Relaxed surfaces of V3O5 (P2/c)

Miller indices refer to the conventional cell with roughly a = 9.9 Å, b = 5.0 Å, c = 7.0 Å, beta = 109.5°. A slab's termination, or an adsorbate's site, needn't be the most stable one. Unless it was free, the lattice is the bulk crystal's, which may come from another functional.

A (310) slab with CO added as an adsorbate (1 C, 61 O and 36 V atoms, net moment 60 μB), relaxed in r2SCAN+U with the first 32 atoms held:
98
Lattice="6.9605 0 0 -3.2337 17.871 0 0 0 22.2328" pbc="T T F"
O 0.659 7.785 6.185
O 2.548 16.72 6.223
O 0.692 3.266 6.273
O 2.571 12.187 6.29
O 1.375 0.492 6.498
O 3.251 9.424 6.482
O 4.446 6.872 6.723
O -0.65 15.809 6.742
O 2.088 5.623 6.803
O 3.967 14.548 6.831
V 2.509 7.59 6.88
V -2.577 16.524 6.907
V -0.826 7.612 7.073
V 1.047 16.536 7.097
V 0.55 4.688 7.224
V 2.432 13.605 7.24
V 3.852 4.991 7.348
V 1.377 1.882 7.401
V 3.281 10.799 7.408
V -1.227 13.916 7.368
O 3.072 2.989 7.458
O -2 11.914 7.458
V 4.811 2.09 7.625
O 5.523 4.015 7.591
V -0.263 11.022 7.633
O 0.447 12.939 7.602
O 4.12 0.297 7.905
O -0.958 9.242 7.892
O 6.602 1.672 8.272
O -0.232 6.354 8.254
O 1.54 10.573 8.309
O 1.642 15.273 8.264
O 2.437 7.867 8.694
O -2.642 16.783 8.732
O 0.966 3.88 8.849
O 2.847 12.789 8.864
O 3.43 5.117 9.15
O -1.649 14.036 9.171
O 1.977 1.354 9.287
O 3.882 10.298 9.279
V 2.711 3.336 9.538
O 4.436 2.369 9.581
V 6.197 3.358 9.605
O -0.623 11.298 9.59
V 1.146 12.231 9.615
V 4.599 12.255 9.558
V 0.24 0.526 9.86
V 3.721 0.522 9.864
V -1.366 9.452 9.863
V 2.104 9.45 9.854
V 3.077 6.669 10.113
V -2.002 15.591 10.144
V -0.416 6.608 10.189
O 4.842 7.616 10.15
V 1.502 15.576 10.182
O -0.228 16.538 10.152
O 2.233 17.556 10.443
O 0.33 8.594 10.454
O 5.869 4.857 10.632
O 0.787 13.791 10.581
O 1.368 6.128 10.86
O 3.243 15.033 10.88
O -0.105 2.126 10.986
O 1.78 11.044 11.033
O 2.676 8.345 11.417
O 2.57 3.631 11.458
O 4.447 12.554 11.475
O -2.391 17.241 11.46
O 3.331 0.74 11.836
O 5.186 9.674 11.846
O 3.761 5.969 12.064
V 4.456 7.921 12.092
O -1.312 14.893 12.146
V -0.602 16.821 12.105
O -0.763 6.978 12.307
V 0.932 8.108 12.315
O 1.141 15.924 12.271
V 2.831 17.047 12.329
V 0.368 13.927 12.382
V 1.8 5.314 12.472
V 3.666 14.237 12.506
V 3.165 2.376 12.62
V 5.436 5.068 12.551
V -1.917 11.309 12.659
V -0.165 2.404 12.796
V 1.708 11.325 12.846
O 4.879 3.135 12.948
O 0.293 4.371 12.894
O 2.133 13.288 12.927
O -0.228 12.042 13.012
O 6.07 0.574 13.224
O 0.966 9.484 13.238
O 1.66 6.734 13.436
O 1.675 2.192 13.501
O 3.559 11.119 13.547
O 3.512 15.659 13.455
C 5.163 5.388 14.652
O 5.104 5.498 15.773

A (310) slab with CO added as an adsorbate (1 C, 61 O and 36 V atoms, net moment 60 μB), relaxed in r2SCAN+U with the first 32 atoms held:
98
Lattice="6.9605 0 0 -3.2337 17.871 0 0 0 22.2328" pbc="T T F"
O 0.659 7.785 6.185
O 2.548 16.72 6.223
O 0.692 3.266 6.273
O 2.571 12.187 6.29
O 1.375 0.492 6.498
O 3.251 9.424 6.482
O 4.446 6.872 6.723
O -0.65 15.809 6.742
O 2.088 5.623 6.803
O 3.967 14.548 6.831
V 2.509 7.59 6.88
V -2.577 16.524 6.907
V -0.826 7.612 7.073
V 1.047 16.536 7.097
V 0.55 4.688 7.224
V 2.432 13.605 7.24
V 3.852 4.991 7.348
V 1.377 1.882 7.401
V 3.281 10.799 7.408
V -1.227 13.916 7.368
O 3.072 2.989 7.458
O -2 11.914 7.458
V 4.811 2.09 7.625
O 5.523 4.015 7.591
V -0.263 11.022 7.633
O 0.447 12.939 7.602
O 4.12 0.297 7.905
O -0.958 9.242 7.892
O 6.602 1.672 8.272
O -0.232 6.354 8.254
O 1.54 10.573 8.309
O 1.642 15.273 8.264
O 2.435 7.867 8.694
O -2.64 16.784 8.732
O 0.97 3.877 8.846
O 2.847 12.791 8.863
O 3.426 5.126 9.149
O -1.649 14.036 9.17
O 1.977 1.357 9.288
O 3.88 10.302 9.278
V 2.714 3.345 9.542
O 4.438 2.375 9.58
V 6.213 3.322 9.581
O -0.625 11.295 9.588
V 1.144 12.228 9.614
V 4.598 12.253 9.558
V 0.244 0.52 9.865
V 3.723 0.521 9.865
V -1.378 9.448 9.867
V 2.112 9.453 9.864
V 3.086 6.693 10.124
O 4.837 7.61 10.138
V -1.999 15.589 10.146
O -0.224 16.536 10.15
V -0.392 6.664 10.163
V 1.501 15.571 10.182
O 2.237 17.554 10.443
O 0.334 8.616 10.451
O 5.862 4.876 10.553
O 0.786 13.788 10.578
O 1.365 6.133 10.867
O 3.244 15.033 10.884
O -0.108 2.126 10.997
O 1.783 11.045 11.033
O 2.688 8.337 11.421
O 2.569 3.641 11.465
O 4.449 12.557 11.472
O -2.388 17.237 11.458
O 3.327 0.743 11.825
O 5.161 9.668 11.829
O 3.766 5.974 12.116
O -1.31 14.895 12.138
V -0.597 16.821 12.104
V 4.48 7.907 12.176
V 5.438 4.993 12.35
O -0.75 7.002 12.258
V 0.939 8.106 12.31
O 1.142 15.922 12.271
V 2.836 17.029 12.328
V 0.364 13.921 12.379
V 1.778 5.303 12.478
V 3.665 14.224 12.505
V 3.164 2.376 12.631
V -1.915 11.303 12.651
V -0.172 2.387 12.822
V 1.712 11.319 12.848
O 0.243 4.362 12.893
O 2.126 13.286 12.926
O 4.862 3.103 12.984
O -0.229 12.036 13.003
O 6.071 0.548 13.231
O 0.982 9.479 13.243
O 1.638 6.716 13.44
O 1.665 2.192 13.506
O 3.565 11.131 13.549
O 3.523 15.644 13.456
C 4.024 8.167 14.217
O 3.798 8.264 15.318

A (310) slab with H2O added as an adsorbate (2 H, 61 O and 36 V atoms, net moment 60 μB), relaxed in r2SCAN+U with the first 32 atoms held:
99
Lattice="6.9605 0 0 -3.2337 17.871 0 0 0 22.2328" pbc="T T F"
O 0.659 7.785 6.185
O 2.548 16.72 6.223
O 0.692 3.266 6.273
O 2.571 12.187 6.29
O 1.375 0.492 6.498
O 3.251 9.424 6.482
O 4.446 6.872 6.723
O -0.65 15.809 6.742
O 2.088 5.623 6.803
O 3.967 14.548 6.831
V 2.509 7.59 6.88
V -2.577 16.524 6.907
V -0.826 7.612 7.073
V 1.047 16.536 7.097
V 0.55 4.688 7.224
V 2.432 13.605 7.24
V 3.852 4.991 7.348
V 1.377 1.882 7.401
V 3.281 10.799 7.408
V -1.227 13.916 7.368
O 3.072 2.989 7.458
O -2 11.914 7.458
V 4.811 2.09 7.625
O 5.523 4.015 7.591
V -0.263 11.022 7.633
O 0.447 12.939 7.602
O 4.12 0.297 7.905
O -0.958 9.242 7.892
O 6.602 1.672 8.272
O -0.232 6.354 8.254
O 1.54 10.573 8.309
O 1.642 15.273 8.264
O 2.446 7.871 8.69
O -2.637 16.793 8.734
O 0.961 3.872 8.849
O 2.848 12.794 8.861
O 3.428 5.126 9.153
O -1.646 14.039 9.17
O 1.979 1.365 9.289
O 3.888 10.304 9.276
V 2.72 3.342 9.512
O 4.445 2.373 9.581
V 6.212 3.323 9.589
O -0.626 11.297 9.588
V 1.145 12.228 9.61
V 4.601 12.253 9.557
V 0.247 0.521 9.864
V 3.724 0.518 9.864
V -1.372 9.432 9.879
V 2.13 9.452 9.86
V 3.075 6.709 10.135
O 4.841 7.581 10.139
V -1.998 15.587 10.145
V -0.378 6.655 10.168
V 1.509 15.572 10.187
O -0.221 16.535 10.152
O 0.347 8.615 10.427
O 2.241 17.569 10.451
O 5.868 4.866 10.586
O 0.792 13.794 10.58
O 1.368 6.196 10.904
O 3.248 15.039 10.882
O -0.098 2.147 11.01
O 1.792 11.054 11.02
O 2.561 3.614 11.431
O 2.742 8.35 11.392
O 4.449 12.569 11.476
O -2.386 17.244 11.461
O 3.322 0.732 11.824
O 5.19 9.69 11.826
O -1.304 14.894 12.148
V -0.595 16.802 12.108
O 3.783 5.923 12.198
O -0.739 6.993 12.251
V 4.495 7.883 12.263
V 0.959 8.083 12.27
O 1.153 15.932 12.275
V 2.844 17.056 12.338
V 5.446 5.016 12.376
V 0.37 13.913 12.38
V 1.868 5.146 12.466
V 3.667 14.234 12.51
V 3.168 2.358 12.629
V -1.914 11.296 12.629
V -0.191 2.441 12.823
V 1.712 11.316 12.836
O 4.841 3.144 12.948
O 2.14 13.293 12.924
O 0.172 4.419 12.98
O -0.213 12.035 12.989
O 6.088 0.592 13.232
O 0.995 9.474 13.175
O 1.687 2.271 13.516
O 3.564 11.113 13.542
O 3.524 15.67 13.452
O 1.643 6.766 13.567
H 2.467 7.149 13.946
O 3.991 8.114 14.015
H 3.84 9.034 14.278

A (310) slab with H2O added as an adsorbate (2 H, 61 O and 36 V atoms, net moment 60 μB), relaxed in r2SCAN+U with the first 32 atoms held:
99
Lattice="6.9605 0 0 -3.2337 17.871 0 0 0 22.2328" pbc="T T F"
O 0.659 7.785 6.185
O 2.548 16.72 6.223
O 0.692 3.266 6.273
O 2.571 12.187 6.29
O 1.375 0.492 6.498
O 3.251 9.424 6.482
O 4.446 6.872 6.723
O -0.65 15.809 6.742
O 2.088 5.623 6.803
O 3.967 14.548 6.831
V 2.509 7.59 6.88
V -2.577 16.524 6.907
V -0.826 7.612 7.073
V 1.047 16.536 7.097
V 0.55 4.688 7.224
V 2.432 13.605 7.24
V 3.852 4.991 7.348
V 1.377 1.882 7.401
V 3.281 10.799 7.408
V -1.227 13.916 7.368
O 3.072 2.989 7.458
O -2 11.914 7.458
V 4.811 2.09 7.625
O 5.523 4.015 7.591
V -0.263 11.022 7.633
O 0.447 12.939 7.602
O 4.12 0.297 7.905
O -0.958 9.242 7.892
O 6.602 1.672 8.272
O -0.232 6.354 8.254
O 1.54 10.573 8.309
O 1.642 15.273 8.264
O 2.436 7.865 8.696
O -2.627 16.779 8.729
O 0.968 3.879 8.848
O 2.849 12.791 8.863
O 3.429 5.121 9.152
O -1.644 14.037 9.17
O 1.976 1.364 9.284
O 3.883 10.3 9.278
V 2.714 3.345 9.539
O 4.434 2.376 9.579
V 6.212 3.32 9.582
O -0.622 11.296 9.587
V 1.146 12.231 9.614
V 4.601 12.255 9.557
V 0.253 0.516 9.854
V 3.72 0.517 9.87
V -1.371 9.456 9.865
V 2.109 9.456 9.863
V 3.072 6.683 10.118
O 4.842 7.611 10.144
V -0.379 6.656 10.17
V -1.981 15.588 10.168
V 1.485 15.566 10.179
O -0.229 16.528 10.155
O 2.241 17.545 10.422
O 0.337 8.61 10.45
O 5.869 4.874 10.566
O 0.789 13.78 10.591
O 1.371 6.123 10.871
O 3.24 15.051 10.895
O -0.108 2.124 10.988
O 1.787 11.047 11.033
O 2.68 8.34 11.42
O -2.357 17.235 11.416
O 2.564 3.646 11.481
O 4.455 12.547 11.469
O 3.371 0.783 11.808
O 5.183 9.668 11.84
O 3.774 5.972 12.133
V 4.483 7.89 12.099
O -1.309 14.844 12.186
V -0.578 16.832 12.192
O -0.74 6.998 12.274
V 0.939 8.117 12.321
O 1.134 15.911 12.27
V 2.843 17.019 12.284
V 5.45 4.996 12.366
V 0.375 13.906 12.4
V 1.783 5.314 12.497
V 3.696 14.229 12.508
V 3.178 2.381 12.614
V -1.908 11.301 12.654
V -0.174 2.381 12.81
V 1.726 11.323 12.847
O 0.262 4.357 12.908
O 2.172 13.293 12.924
O 4.873 3.102 12.988
O -0.21 12.037 13.011
O 6.101 0.535 13.204
O 0.976 9.494 13.245
O 1.647 6.735 13.446
O 1.658 2.108 13.513
O 3.568 11.117 13.543
O 3.536 15.688 13.474
H 1.714 0.36 14.078
O -1.274 17.274 14.069
H -2.103 16.746 14.15

A (310) slab (60 O and 36 V atoms, net moment 60 μB), relaxed in r2SCAN+U with the first 32 atoms held:
96
Lattice="6.9605 0 0 -3.2337 17.871 0 0 0 22.2328" pbc="T T F"
O 0.659 7.785 6.185
O 2.548 16.72 6.223
O 0.692 3.266 6.273
O 2.571 12.187 6.29
O 1.375 0.492 6.498
O 3.251 9.424 6.482
O 4.446 6.872 6.723
O -0.65 15.809 6.742
O 2.088 5.623 6.803
O 3.967 14.548 6.831
V 2.509 7.59 6.88
V -2.577 16.524 6.907
V -0.826 7.612 7.073
V 1.047 16.536 7.097
V 0.55 4.688 7.224
V 2.432 13.605 7.24
V 3.852 4.991 7.348
V 1.377 1.882 7.401
V 3.281 10.799 7.408
V -1.227 13.916 7.368
O 3.072 2.989 7.458
O -2 11.914 7.458
V 4.811 2.09 7.625
O 5.523 4.015 7.591
V -0.263 11.022 7.633
O 0.447 12.939 7.602
O 4.12 0.297 7.905
O -0.958 9.242 7.892
O 6.602 1.672 8.272
O -0.232 6.354 8.254
O 1.54 10.573 8.309
O 1.642 15.273 8.264
O 2.433 7.864 8.696
O -2.639 16.783 8.732
O 0.971 3.877 8.846
O 2.848 12.791 8.863
O 3.428 5.122 9.15
O -1.648 14.035 9.17
O 1.977 1.357 9.287
O 3.88 10.3 9.279
V 2.713 3.34 9.546
O 4.439 2.374 9.58
V 6.213 3.321 9.582
O -0.624 11.298 9.587
V 1.146 12.229 9.614
V 4.598 12.254 9.561
V 0.244 0.519 9.865
V 3.724 0.52 9.865
V -1.373 9.455 9.864
V 2.106 9.455 9.865
V 3.069 6.68 10.116
O 4.839 7.612 10.142
V -1.999 15.588 10.147
V -0.383 6.656 10.168
V 1.502 15.571 10.183
O -0.224 16.536 10.15
O 2.237 17.554 10.443
O 0.332 8.611 10.45
O 5.863 4.874 10.559
O 0.787 13.789 10.579
O 1.365 6.119 10.868
O 3.244 15.033 10.884
O -0.106 2.126 10.997
O 1.78 11.046 11.034
O 2.674 8.338 11.42
O 2.575 3.637 11.465
O 4.448 12.555 11.475
O -2.387 17.237 11.458
O 3.329 0.742 11.826
O 5.174 9.668 11.837
O 3.768 5.971 12.127
V 4.477 7.888 12.096
O -1.309 14.894 12.138
V -0.596 16.82 12.105
O -0.747 6.997 12.272
V 0.934 8.113 12.322
O 1.143 15.921 12.272
V 2.837 17.029 12.329
V 5.442 4.994 12.361
V 0.363 13.918 12.38
V 1.782 5.305 12.49
V 3.664 14.223 12.506
V 3.168 2.374 12.633
V -1.918 11.299 12.656
V -0.168 2.385 12.822
O 0.249 4.362 12.898
V 1.708 11.318 12.85
O 2.127 13.286 12.927
O 4.867 3.101 12.987
O -0.23 12.039 13.006
O 6.074 0.548 13.233
O 0.967 9.488 13.249
O 1.644 6.725 13.439
O 1.667 2.19 13.506
O 3.557 11.124 13.545
O 3.523 15.645 13.456
